Relaxed surfaces of Ba2Ag14Cu3 (R-3m)

Miller indices refer to the conventional cell with roughly a = 9.6 Å, c = 14.0 Å. A slab's termination, or an adsorbate's site, needn't be the most stable one. Unless it was free, the lattice is the bulk crystal's, which may come from another functional.

A (10-11) slab with O added as an adsorbate (28 Ag, 4 Ba, 6 Cu and 1 O atoms), relaxed in RPBE with the first 23 atoms held:
39
Lattice="7.4118 0 0 1.7479 14.7202 0 0 0 23.119" pbc="T T F"
Cu 1.244 7.702 7.072
Ba 6.02 5.363 7.619
Ba 6.857 12.654 7.663
Ag 5.554 1.586 7.897
Ag 2.197 5.353 7.877
Ag 6.441 8.922 7.889
Ag 3.129 12.682 7.91
Ag 2.773 0.538 8.213
Ag 0.857 2.678 8.242
Ag 3.678 7.914 8.206
Ag 1.761 10.095 8.184
Ag 3.56 3.184 9.275
Ag 4.427 10.497 9.359
Ag 9.132 14.689 9.466
Ag 8.209 7.306 9.667
Cu 4.587 0.783 10.301
Ag 6.291 3.015 10.315
Cu 1.311 4.456 10.31
Ag 3.742 5.898 10.304
Cu 5.447 8.13 10.318
Ag 7.192 10.355 10.302
Cu 2.185 11.816 10.31
Ag 4.59 13.278 10.317
Ag 1.823 1.598 10.954
Ag 2.659 8.93 11.126
Ag 6.477 5.738 11.336
Ag 7.349 13.123 11.253
Ag 6.49 0.985 12.331
Ag 1.783 6.208 12.379
Ag 7.274 8.361 12.395
Ag 2.605 13.535 12.413
Ag 7.828 3.575 12.704
Ag 4.479 7.33 12.719
Ag 8.656 10.937 12.702
Ag 5.434 14.679 12.72
Ba 4.922 10.953 12.949
Ba 4.104 3.468 13.416
Cu 1.381 1.248 13.621
O 3.106 1.542 14.241

A (10-11) slab with O added as an adsorbate (28 Ag, 4 Ba, 6 Cu and 1 O atoms), relaxed in RPBE with the first 23 atoms held:
39
Lattice="7.4118 0 0 1.7479 14.7202 0 0 0 23.119" pbc="T T F"
Cu 1.244 7.702 7.072
Ba 6.02 5.363 7.619
Ba 6.857 12.654 7.663
Ag 5.554 1.586 7.897
Ag 2.197 5.353 7.877
Ag 6.441 8.922 7.889
Ag 3.129 12.682 7.91
Ag 2.773 0.538 8.213
Ag 0.857 2.678 8.242
Ag 3.678 7.914 8.206
Ag 1.761 10.095 8.184
Ag 3.56 3.184 9.275
Ag 4.427 10.497 9.359
Ag 9.132 14.689 9.466
Ag 8.209 7.306 9.667
Cu 4.587 0.783 10.301
Ag 6.291 3.015 10.315
Cu 1.311 4.456 10.31
Ag 3.742 5.898 10.304
Cu 5.447 8.13 10.318
Ag 7.192 10.355 10.302
Cu 2.185 11.816 10.31
Ag 4.59 13.278 10.317
Ag 1.819 1.627 10.945
Ag 2.615 8.965 11.106
Ag 6.454 5.74 11.306
Ag 7.348 13.14 11.259
Ag 1.759 6.226 12.318
Ag 6.342 1.011 12.41
Ag 7.366 8.412 12.436
Ag 2.618 13.584 12.397
Ag 3.589 0.039 12.715
Ag 7.821 3.577 12.733
Ag 4.402 7.323 12.733
Ag 1.321 11.016 12.69
Ba 4.009 3.578 13.01
Ba 4.994 10.941 13.377
Cu 1.363 1.237 13.542
O 5.629 8.811 13.769

A (10-11) slab (28 Ag, 4 Ba and 6 Cu atoms), relaxed in RPBE with the first 23 atoms held:
38
Lattice="7.4118 0 0 1.7479 14.7202 0 0 0 23.119" pbc="T T F"
Cu 1.244 7.702 7.072
Ba 6.02 5.363 7.619
Ba 6.857 12.654 7.663
Ag 5.554 1.586 7.897
Ag 2.197 5.353 7.877
Ag 6.441 8.922 7.889
Ag 3.129 12.682 7.91
Ag 2.773 0.538 8.213
Ag 0.857 2.678 8.242
Ag 3.678 7.914 8.206
Ag 1.761 10.095 8.184
Ag 3.56 3.184 9.275
Ag 4.427 10.497 9.359
Ag 9.132 14.689 9.466
Ag 8.209 7.306 9.667
Cu 4.587 0.783 10.301
Ag 6.291 3.015 10.315
Cu 1.311 4.456 10.31
Ag 3.742 5.898 10.304
Cu 5.447 8.13 10.318
Ag 7.192 10.355 10.302
Cu 2.185 11.816 10.31
Ag 4.59 13.278 10.317
Ag 1.828 1.614 10.947
Ag 2.662 8.941 11.129
Ag 6.469 5.723 11.346
Ag 7.349 13.13 11.258
Ag 6.348 0.996 12.398
Ag 1.764 6.228 12.368
Ag 7.259 8.367 12.401
Ag 2.604 13.533 12.423
Ag 7.83 3.553 12.736
Ag 4.475 7.315 12.716
Ag 8.649 10.938 12.697
Ag 5.333 14.71 12.72
Ba 4.011 3.547 12.996
Ba 4.917 10.963 12.952
Cu 1.366 1.204 13.538

A (10-11) slab with CO added as an adsorbate (28 Ag, 4 Ba, 1 C, 6 Cu and 1 O atoms), relaxed in RPBE with the first 23 atoms held:
40
Lattice="7.4118 0 0 1.7479 14.7202 0 0 0 23.119" pbc="T T F"
Cu 1.244 7.702 7.072
Ba 6.02 5.363 7.619
Ba 6.857 12.654 7.663
Ag 5.554 1.586 7.897
Ag 2.197 5.353 7.877
Ag 6.441 8.922 7.889
Ag 3.129 12.682 7.91
Ag 2.773 0.538 8.213
Ag 0.857 2.678 8.242
Ag 3.678 7.914 8.206
Ag 1.761 10.095 8.184
Ag 3.56 3.184 9.275
Ag 4.427 10.497 9.359
Ag 9.132 14.689 9.466
Ag 8.209 7.306 9.667
Cu 4.587 0.783 10.301
Ag 6.291 3.015 10.315
Cu 1.311 4.456 10.31
Ag 3.742 5.898 10.304
Cu 5.447 8.13 10.318
Ag 7.192 10.355 10.302
Cu 2.185 11.816 10.31
Ag 4.59 13.278 10.317
Ag 1.81 1.604 11.054
Ag 2.656 8.946 11.135
Ag 6.47 5.73 11.343
Ag 7.354 13.133 11.259
Ag 6.393 0.999 12.395
Ag 1.767 6.23 12.366
Ag 7.258 8.373 12.404
Ag 2.61 13.574 12.419
Ag 7.828 3.564 12.723
Ag 4.478 7.328 12.714
Ag 8.648 10.954 12.698
Ag 5.353 14.711 12.705
Ba 4.056 3.564 13.049
Ba 4.91 10.978 12.965
Cu 1.366 1.197 13.713
C 2.003 1.785 15.344
O 2.616 2.358 16.157
